Relaxed surfaces of Ti3Se4 (P63/m)

Miller indices refer to the conventional cell with roughly a = 9.7 Å, c = 3.5 Å. A slab's termination, or an adsorbate's site, needn't be the most stable one. Unless it was free, the lattice is the bulk crystal's, which may come from another functional.

A (0001) slab (24 Se and 18 Ti atoms), relaxed in PBEsol:
42
Lattice="9.7901 0 0 -4.895 8.4784 0 0 0 23.4474" pbc="T T F"
Se -1.382 3.372 6.956
Se 2.665 5.596 6.956
Se -1.284 7.989 6.956
Se 4.895 2.826 7.253
Ti 0.894 4.076 7.719
Ti -1.812 5.666 7.719
Ti 0.918 7.215 7.719
Ti 4.251 1.102 8.996
Ti 6.711 3.13 8.996
Ti 3.724 4.246 8.996
Se 6.729 0.473 9.145
Se 1.94 2.415 9.145
Se 6.016 5.591 9.145
Se 0 5.652 9.29
Se 4.895 2.826 10.783
Se -1.224 2.982 10.769
Se 2.925 5.927 10.769
Se -1.701 8.048 10.769
Ti 1.146 4.1 10.893
Ti -1.917 5.436 10.893
Ti 0.771 7.421 10.893
Ti 4.124 1.058 12.555
Ti 6.812 3.042 12.555
Ti 3.749 4.378 12.555
Se 6.596 0.431 12.679
Se 1.97 2.551 12.679
Se 6.119 5.497 12.679
Se 0 5.652 12.664
Se 4.895 2.826 14.158
Se -1.121 2.888 14.302
Se 2.955 6.064 14.302
Se -1.834 8.005 14.302
Ti 1.171 4.232 14.451
Ti -1.816 5.348 14.451
Ti 0.644 7.377 14.451
Ti 3.977 1.263 15.729
Ti 6.708 2.812 15.729
Ti 4.001 4.403 15.729
Se 0 5.652 16.194
Se 6.179 0.49 16.491
Se 2.23 2.883 16.491
Se 6.277 5.106 16.491

A (30-31) slab (40 Se and 30 Ti atoms), relaxed in PBEsol:
70
Lattice="9.7901 0 0 4.895 13.4932 0 0 0 26.5627" pbc="T T F"
Se 6.262 12.325 7.379
Se 7.79 0.319 8.072
Se 4.939 9.261 8.186
Ti 13.706 11.617 8.453
Se 3.311 4.645 8.594
Ti 2.923 0.117 8.773
Ti 4.36 6.874 8.85
Se 6.71 6.311 9.069
Se 4.929 1.636 9.189
Ti 5.577 4.148 9.416
Ti 6.638 10.889 9.361
Se 11.783 10.492 9.511
Se 1.156 1.58 9.552
Ti 10.977 12.829 9.638
Se 7.813 3.17 10.251
Se 8.661 11.944 10.388
Ti 8.629 0.784 10.463
Ti 3.057 2.846 10.604
Se 4.868 11.983 10.646
Ti 4.153 9.493 10.698
Se 3.138 7.22 10.928
Se 6.62 9.117 11.236
Ti 5.619 6.772 11.383
Ti 6.786 13.46 11.422
Ti 6.014 2.017 11.626
Se 4.856 4.328 11.721
Se 11.027 4.262 11.705
Se 11.739 13.165 11.924
Se 3.698 1.314 12.544
Ti 8.671 3.521 12.603
Se 7.816 5.889 12.551
Se 9.799 1.21 12.718
Ti 3.006 5.576 12.953
Se 12.971 9.938 13.037
Ti 13.932 12.283 13.054
Ti 5.648 9.492 13.509
Se 6.61 11.838 13.526
Ti 1.889 2.706 13.61
Se 4.886 7.072 13.844
Se 6.869 2.394 14.012
Ti 6.014 4.762 13.96
Se 10.987 6.968 14.019
Se 7.841 8.611 14.638
Se 9.829 3.954 14.842
Se 3.658 4.021 14.858
Ti 8.671 6.266 14.936
Ti 12.794 8.316 15.14
Ti 9.066 1.511 15.18
Se 12.96 12.658 15.327
Se 1.757 1.063 15.635
Se 4.922 9.792 15.917
Ti 5.637 12.283 15.865
Ti 11.628 5.436 15.959
Ti 6.056 7.498 16.099
Se 10.919 9.832 16.175
Se 6.872 5.112 16.311
Ti 8.603 8.947 16.924
Se 3.739 6.702 17.01
Ti 9.108 4.135 17.147
Se 7.798 11.283 17.051
Ti 12.942 10.887 17.201
Se 9.756 6.646 17.374
Se 7.975 1.971 17.493
Ti 0.535 1.408 17.712
Ti 11.762 8.165 17.79
Se 1.584 3.637 17.969
Ti 5.874 10.159 18.11
Se 4.851 12.515 18.377
Se 6.895 7.964 18.49
Se 3.529 9.451 19.183

A (11-20) slab (24 Se and 18 Ti atoms), relaxed in PBEsol:
42
Lattice="3.4989 0 0 0 16.9569 0 0 0 29.3851" pbc="T T F"
Se 0.875 11.169 7.21
Se 0.875 7.819 8.274
Ti 2.624 9.63 8.306
Se 0.875 3.342 8.469
Ti 2.624 12.486 8.648
Se 0.875 14.226 9.244
Ti 0.875 5.564 9.394
Ti 2.624 3.186 10.325
Se 2.624 0.487 10.431
Se 2.624 10.774 10.469
Se 2.624 5.651 11.112
Ti 0.875 12.522 11.151
Ti 0.875 15.846 11.386
Se 0.875 2.87 12.204
Se 2.624 14.11 12.174
Ti 2.624 1.102 12.905
Ti 2.624 4.344 13.406
Se 0.875 11.431 13.516
Se 0.875 16.516 13.845
Ti 0.875 13.914 14.052
Se 0.875 5.97 14.252
Se 2.624 2.509 15.133
Ti 2.624 11.522 15.333
Se 2.624 8.919 15.54
Se 2.624 14.004 15.869
Ti 0.875 4.134 15.979
Ti 0.875 7.376 16.48
Se 2.624 5.609 17.181
Se 0.875 11.326 17.211
Ti 2.624 9.59 17.999
Ti 2.624 12.913 18.234
Se 0.875 2.827 18.273
Se 0.875 14.661 18.916
Se 0.875 7.991 18.954
Ti 0.875 5.292 19.06
Ti 2.624 2.915 19.991
Se 2.624 11.209 20.141
Ti 0.875 12.949 20.737
Se 2.624 5.137 20.916
Se 2.624 0.659 21.111
Ti 0.875 15.805 21.079
Se 2.624 14.267 22.175

A (10-10) slab (16 Se and 12 Ti atoms), relaxed in PBEsol with the first 10 atoms held:
28
Lattice="3.4989 0 0 0 9.7901 0 0 0 30.2217" pbc="T T F"
Ti 0.875 6.021 12.596
Ti 2.624 8.664 12.78
Ti 0.875 3.029 13.879
Se 2.624 1.209 13.954
Se 2.624 4.895 14.101
Se 0.875 7.82 14.393
Ti 0.875 5.635 15.828
Se 0.875 3.18 16.488
Se 2.624 6.61 17.367
Ti 2.624 4.155 18.026
Ti 0.875 0.48 7.652
Se 0.875 7.937 7.925
Se 2.624 1.759 8.855
Ti 2.624 9.035 9.517
Se 2.624 6.857 10.983
Se 0.875 9.789 11.265
Se 0.875 3.685 11.424
Ti 2.624 1.864 11.502
Se 2.624 2.002 19.588
Se 0.875 4.959 19.745
Se 0.875 8.699 19.799
Ti 2.624 6.835 19.941
Ti 0.875 1.142 21.217
Ti 2.624 3.882 21.298
Ti 0.875 8.07 22.161
Se 2.624 6.25 22.43
Se 2.624 0.024 22.811
Se 0.875 3.027 22.874

A (10-11) slab (32 Se and 24 Ti atoms), relaxed in PBEsol:
56
Lattice="9.7901 0 0 4.895 9.1721 0 0 0 27.0983" pbc="T T F"
Se 6.259 6.427 7.12
Se 9.854 7.04 7.231
Se 3.152 0.682 8.051
Se 12.042 4.251 8.126
Ti 4.017 5.937 8.147
Ti 10.365 9.14 8.463
Ti 6.699 4.57 8.635
Ti 7.971 7.371 8.938
Se 12.744 7.997 8.88
Se 6.512 2.123 9.139
Ti 4.02 2.702 9.176
Ti 10.971 6.239 9.4
Se 8.652 5.11 9.962
Se 4.87 4.936 10.163
Se 6.147 8.096 10.593
Se 9.761 8.181 10.607
Ti 3.783 7.039 11.085
Se 3.125 1.935 11.325
Ti 5.602 1.309 11.5
Ti 6.78 5.823 11.563
Se 11.76 5.358 11.696
Se 7.797 0.022 12.09
Ti 7.907 8.678 12.314
Ti 4.129 4.008 12.372
Se 6.605 3.394 12.526
Ti 10.941 7.485 12.794
Se 8.597 6.405 13.227
Se 4.897 6.288 13.292
Se 4.893 0.386 13.807
Se 1.193 0.268 13.872
Ti 13.534 8.361 14.304
Se 3.185 3.28 14.573
Ti 5.662 2.666 14.727
Ti 6.778 7.168 14.784
Se 11.783 6.651 15.009
Se 7.82 1.316 15.403
Ti 3.01 0.851 15.535
Ti 4.188 5.365 15.599
Se 6.665 4.739 15.773
Ti 10.902 8.807 16.014
Se 4.925 7.665 16.492
Se 8.538 7.75 16.506
Se 4.92 1.738 16.935
Se 1.138 1.564 17.136
Ti 8.609 0.435 17.698
Ti 5.77 3.972 17.923
Se 3.278 4.551 17.96
Se 11.731 7.849 18.218
Ti 6.715 8.474 18.161
Ti 3.092 2.104 18.463
Ti 4.32 6.706 18.635
Ti 5.773 0.737 18.951
Se 7.538 2.423 18.972
Se 6.638 5.992 19.047
Se 4.831 8.806 19.867
Se 3.531 0.247 19.979

A (21-31) slab (40 Se and 30 Ti atoms), relaxed in PBEsol with the first 28 atoms held:
70
Lattice="10.3965 0 0 2.2543 11.8209 0 0 0 27.8046" pbc="T T F"
Ti 4.306 7.79 11.583
Se 1.522 3.3 11.968
Se 2.51 11.694 12.076
Se 7.069 0.59 12.184
Ti 1.852 5.78 12.313
Ti 10.708 10.304 12.331
Se 1.96 8.341 12.469
Se 3.726 0.843 12.863
Ti 3.835 3.403 13.02
Ti 7.629 10.7 13.002
Se 9.014 8.593 13.149
Se 5.431 9.311 13.256
Se 4.164 5.883 13.365
Ti 1.38 1.394 13.75
Ti 3.128 10.086 13.947
Se 10.741 5.596 14.331
Se 9.475 2.169 14.44
Se 5.891 2.886 14.547
Ti 7.276 0.779 14.694
Ti 11.071 8.076 14.676
Se 11.179 10.637 14.833
Se 2.549 3.139 15.227
Ti 4.198 1.176 15.365
Ti 2.657 5.699 15.383
Se 7.836 10.889 15.512
Se 4.253 11.607 15.62
Se 2.986 8.179 15.728
Ti 10.599 3.69 16.113
Se 6.065 6.868 7.581
Ti 5.939 8.491 9.398
Se 2.822 1.151 9.525
Ti 5.494 5.755 9.609
Se 3.668 9.393 9.665
Se 10.476 10.014 9.757
Se 3.045 6.012 9.884
Ti 11.868 8.047 10.15
Ti 3.161 3.48 10.214
Se 7.242 10.429 10.344
Se 10.177 6.346 10.665
Ti 4.934 1.158 10.812
Ti 8.825 8.426 10.754
Se 5.542 3.561 10.896
Se 6.726 6.996 11.256
Ti 4.853 10.923 11.327
Ti 10.12 0.561 16.286
Se 9.602 7.893 16.741
Se 8.297 4.494 16.907
Se 4.714 5.173 16.874
Se 7.797 1.166 17.149
Ti 6.087 3.098 17.126
Ti 9.903 10.406 17.071
Se 1.402 5.438 17.529
Ti 3.017 3.455 17.759
Ti 11.918 7.994 17.838
Se 4.403 1.341 17.877
Se 0.783 2.08 18.004
Se 12.273 10.468 18.057
Ti 9.61 5.954 18.463
Ti 8.889 2.853 18.769
Se 8.276 10.276 19.089
Ti 6.583 0.867 19.214
Ti 4.703 5.078 19.305
Se 3.593 7.278 19.428
Se 6.504 3.396 19.721
Ti 10.597 10.258 19.806
Ti 1.746 5.7 19.914
Se 10.595 7.753 20.114
Se 3.029 3.623 20.327
Se 9.941 4.436 20.374
Se 8.68 0.782 20.501

A (12-31) slab (40 Se and 30 Ti atoms), relaxed in PBEsol:
70
Lattice="10.3965 0 0 -2.2543 11.8209 0 0 0 27.941" pbc="T T F"
Se 5.713 9.193 7.513
Se -0.73 9.962 8.057
Se 7.96 7.108 8.962
Se 8.976 3.842 9.076
Ti 1.374 10.667 9.111
Se 3.751 11.683 9.155
Se 5.198 3.116 9.272
Ti 4.293 9.296 9.359
Ti 7.323 9.606 9.408
Ti 7.397 2.012 9.484
Ti 6.833 4.944 9.505
Se 9.405 0.332 9.639
Ti -0.307 8.217 9.761
Se 2.083 8.565 10.273
Se 2.535 0.546 10.442
Ti 4.883 1.171 11.125
Se 5.697 8.807 11.241
Ti 5.407 11.329 11.297
Se -1.472 9.516 11.434
Se -0.312 6.222 11.483
Ti 8.525 4.189 11.599
Ti 7.763 7.232 11.578
Ti 0.346 0.173 11.817
Se 6.216 5.271 11.832
Se 7.219 1.978 11.889
Ti 0.919 10.349 11.895
Se 0.184 2.659 12.077
Se 3.229 11.048 12.669
Se 3.804 2.78 12.765
Se 6.784 11.104 13.473
Ti 6.094 3.423 13.664
Se -0.214 11.785 13.743
Ti 8.912 1.777 13.794
Se 0.796 8.562 13.82
Ti -0.614 6.497 13.968
Ti -1.539 9.574 13.973
Ti 1.585 2.474 14.147
Se 7.447 7.509 14.121
Se 8.457 4.287 14.198
Ti 4.403 0.828 14.277
Se 1.459 4.968 14.468
Se 6.693 1.47 15.176
Se 5.014 5.024 15.273
Se -0.083 1.591 15.864
Ti 7.324 5.722 16.046
Se 3.278 2.273 16.052
Ti -0.245 4.078 16.124
Se 2.027 10.8 16.109
Ti 1.972 0.061 16.342
Ti 0.48 8.84 16.363
Se -0.681 6.555 16.507
Se -1.842 9.85 16.458
Ti 2.836 4.742 16.644
Se 2.546 7.265 16.7
Ti 5.614 3.079 16.816
Se 7.963 3.705 17.499
Se 6.16 7.507 17.668
Ti 8.55 7.855 18.18
Se 1.093 3.919 18.302
Ti 1.41 11.127 18.436
Ti 3.1 2.239 18.457
Ti 0.92 6.466 18.533
Ti 3.95 6.775 18.583
Se 5.299 1.134 18.669
Se 4.492 4.388 18.786
Ti 6.869 5.405 18.83
Se 1.522 0.409 18.865
Se 0.283 8.963 18.979
Se 8.973 6.109 19.884
Se 2.53 6.878 20.428

A (21-31) slab (40 Se and 30 Ti atoms), relaxed in PBEsol:
70
Lattice="10.3965 0 0 2.2543 11.8209 0 0 0 26.713" pbc="T T F"
Ti 4.583 11.039 7.788
Se 1.635 3.481 7.86
Se 2.294 11.762 7.985
Se 6.936 0.383 8.106
Se 1.886 8.324 8.206
Se 3.815 0.933 8.636
Ti 1.954 5.824 8.569
Ti 10.61 10.268 8.556
Se 5.434 9.19 8.993
Se 8.912 8.601 9.119
Ti 3.704 3.445 9.212
Ti 7.551 10.66 9.192
Se 4.261 5.842 9.307
Ti 1.401 1.388 9.604
Ti 3.111 10.13 9.828
Se 10.692 5.583 10.328
Se 9.474 2.146 10.404
Se 5.9 2.871 10.456
Ti 11.085 8.052 10.534
Ti 7.256 0.726 10.661
Se 11.195 10.612 10.882
Ti 4.21 1.162 11.287
Se 2.493 3.082 11.263
Ti 2.651 5.67 11.331
Se 4.258 11.616 11.524
Se 2.982 8.179 11.625
Se 7.791 10.87 11.582
Ti 10.557 3.671 12.11
Ti 10.119 0.556 12.293
Se 9.563 7.905 12.614
Se 8.275 4.481 12.746
Se 4.71 5.171 12.89
Ti 6.1 3.073 12.968
Ti 9.891 10.375 13.067
Se 7.754 1.109 13.159
Se 1.365 5.437 13.554
Ti 11.878 7.992 13.646
Ti 3.019 3.473 13.745
Se 4.408 1.375 13.823
Se 0.843 2.066 13.967
Se 12.207 10.462 14.099
Ti 9.395 5.99 14.42
Ti 8.958 2.875 14.603
Se 3.582 7.497 15.131
Se 8.391 10.189 15.088
Se 7.115 6.752 15.189
Ti 6.467 0.877 15.382
Se 6.626 3.464 15.45
Ti 4.908 5.385 15.426
Se 10.574 7.755 15.831
Ti 1.862 5.82 16.052
Ti 10.684 10.316 16.179
Se 3.218 3.675 16.257
Se 10.04 4.4 16.309
Se 8.822 0.963 16.385
Ti 8.261 8.237 16.885
Ti 7.717 5.158 17.109
Se 4.857 0.704 17.406
Ti 5.414 3.101 17.501
Ti 3.822 7.707 17.521
Se 2.461 9.766 17.594
Se 5.938 9.178 17.72
Ti 7.164 0.722 18.144
Se 5.304 5.614 18.077
Ti 11.159 8.099 18.157
Se 9.487 10.044 18.507
Se 2.182 6.163 18.607
Se 9.078 6.605 18.728
Se 7.483 3.065 18.853
Ti 6.79 7.328 18.925
